Relaxed crystal structures

HgAu2SnTe3S (Cm), relaxed in r2SCAN+rVV10:
{"group": "Cm", "cell": {"a": 8.83, "b": 8.859, "c": 7.56, "beta": 126.09}, "sites": [["Au", "4b", 0, 0.2148, 0], ["Hg", "2a", 0.6002, 0, 0.4803], ["Sn", "2a", 0.0563, 0, 0.4382], ["Te", "2a", 0.6606, 0, 0.1597], ["Te", "4b", 0.1343, 0.2434, 0.7182], ["S", "2a", 0.1822, 0, 0.2231]]}

CuHgAuSnTe3S (Cm), relaxed in r2SCAN+rVV10:
{"group": "Cm", "cell": {"a": 8.634, "b": 8.725, "c": 14.922, "beta": 125.29}, "sites": [["Cu", "4b", 0, 0.2237, 0], ["Te", "2a", 0.6074, 0, 0.0872], ["S", "2a", 0.1066, 0, 0.0958], ["Hg", "2a", 0.502, 0, 0.2325], ["Sn", "2a", 0.007, 0, 0.2215], ["Te", "4b", 0.0857, 0.2415, 0.3654], ["Au", "4b", -0.0461, 0.2142, 0.5061], ["Te", "2a", 0.618, 0, 0.5944], ["S", "2a", 0.1353, 0, 0.6252], ["Hg", "2a", 0.5266, 0, 0.7454], ["Sn", "2a", 0.0156, 0, 0.7404], ["Te", "4b", 0.1372, 0.2467, 0.8855]]}

Ag2PbHgTe3S (Cm), relaxed in r2SCAN+rVV10:
{"group": "Cm", "cell": {"a": 8.869, "b": 9.038, "c": 7.688, "beta": 124.87}, "sites": [["Ag", "4b", 0, 0.2221, 0], ["Hg", "2a", 0.4939, 0, 0.4593], ["Pb", "2a", 0.0148, 0, 0.4724], ["Te", "2a", 0.6138, 0, 0.1908], ["Te", "4b", 0.1237, 0.2572, 0.7426], ["S", "2a", 0.1323, 0, 0.2304]]}
